Relaxed structures: LaRh2Si2N

Films of LaRh2Si2N with (100) faces were cut to different thicknesses. Each has the bulk's composition, and bare surfaces. Indices refer to the conventional cell of the ordered crystal (I4/mmm). The in-plane lattice was held at the bulk's, and all atoms relaxed.

The (100) surface of LaRh2Si2N (I4/mmm), 4.0 Å film, relaxed in r2SCAN:
12
Lattice="11.7186 0 0 0 4.0293 0 0 0 14.9978" pbc="T T F"
Si 1.75 2.015 6.34
Si 9.969 2.015 6.34
Rh 2.782 0 6.592
Rh 8.937 0 6.592
N 0 2.015 6.701
La 5.859 2.015 6.988
La 0 0 8.01
N 5.859 0 8.296
Rh 3.077 2.015 8.406
Rh 8.641 2.015 8.406
Si 4.11 0 8.658
Si 7.609 0 8.658

The (100) surface of LaRh2Si2N (I4/mmm), 4.0 Å film, relaxed in PBEsol:
12
Lattice="11.7198 0 0 0 3.9986 0 0 0 14.9978" pbc="T T F"
Si 1.759 1.999 6.323
Si 9.96 1.999 6.323
Rh 2.806 0 6.595
Rh 8.914 0 6.595
N 0 1.999 6.647
La 5.86 1.999 7.038
La 0 0 7.96
N 5.86 0 8.35
Rh 3.054 1.999 8.403
Rh 8.666 1.999 8.403
Si 4.1 0 8.675
Si 7.619 0 8.675

The (100) surface of LaRh2Si2N (I4/mmm), 6.0 Å film, relaxed in r2SCAN:
18
Lattice="11.7186 0 0 0 4.0293 0 0 0 16.9956" pbc="T T F"
Si 1.684 2.015 6.428
Si 10.034 2.015 6.428
Rh 2.847 0 6.544
Rh 8.871 0 6.544
La 5.859 2.015 6.729
N 0 2.015 6.781
La 0 0 8.498
Si 4.094 0 8.498
N 5.859 0 8.498
Si 7.625 0 8.498
Rh 3.014 2.015 8.498
Rh 8.705 2.015 8.498
N 0 2.015 10.215
La 5.859 2.015 10.266
Rh 2.847 0 10.452
Rh 8.871 0 10.452
Si 1.684 2.015 10.568
Si 10.034 2.015 10.568

The (100) surface of LaRh2Si2N (I4/mmm), 6.0 Å film, relaxed in PBEsol:
18
Lattice="11.7198 0 0 0 3.9986 0 0 0 16.9956" pbc="T T F"
Si 1.688 1.999 6.44
Si 10.032 1.999 6.44
Rh 2.861 0 6.547
Rh 8.859 0 6.547
N 0 1.999 6.792
La 5.86 1.999 6.755
La 0 0 8.498
Si 4.096 0 8.498
N 5.86 0 8.498
Si 7.623 0 8.498
Rh 3.002 1.999 8.498
Rh 8.718 1.999 8.498
N 0 1.999 10.204
La 5.86 1.999 10.241
Rh 2.861 0 10.448
Rh 8.859 0 10.448
Si 1.688 1.999 10.556
Si 10.032 1.999 10.556

The (100) surface of LaRh2Si2N (I4/mmm), 8.0 Å film, relaxed in r2SCAN:
24
Lattice="11.7186 0 0 0 4.0293 0 0 0 18.9934" pbc="T T F"
Si 1.704 2.015 6.376
Si 10.015 2.015 6.376
Rh 2.838 0 6.544
Rh 8.881 0 6.544
N 0 2.015 6.793
La 5.859 2.015 6.796
La 0 0 8.287
N 5.859 0 8.339
Si 4.106 0 8.508
Si 7.613 0 8.508
Rh 2.984 2.015 8.477
Rh 8.734 2.015 8.477
Rh 2.875 0 10.516
Rh 8.844 0 10.516
Si 1.754 2.015 10.485
Si 9.965 2.015 10.485
N 0 2.015 10.654
La 5.859 2.015 10.706
La 0 0 12.198
N 5.859 0 12.2
Rh 3.021 2.015 12.45
Rh 8.697 2.015 12.45
Si 4.156 0 12.618
Si 7.563 0 12.618

The (100) surface of LaRh2Si2N (I4/mmm), 8.0 Å film, relaxed in PBEsol:
24
Lattice="11.7198 0 0 0 3.9986 0 0 0 18.9934" pbc="T T F"
Si 1.708 1.999 6.392
Si 10.011 1.999 6.392
Rh 2.858 0 6.553
Rh 8.862 0 6.553
N 0 1.999 6.801
La 5.86 1.999 6.835
La 0 0 8.299
N 5.86 0 8.37
Si 4.108 0 8.523
Si 7.612 0 8.523
Rh 2.976 1.999 8.479
Rh 8.744 1.999 8.479
Rh 2.884 0 10.515
Rh 8.836 0 10.515
Si 1.752 1.999 10.47
Si 9.968 1.999 10.47
N 0 1.999 10.624
La 5.86 1.999 10.695
La 0 0 12.159
N 5.86 0 12.192
Rh 3.002 1.999 12.44
Rh 8.718 1.999 12.44
Si 4.151 0 12.602
Si 7.568 0 12.602
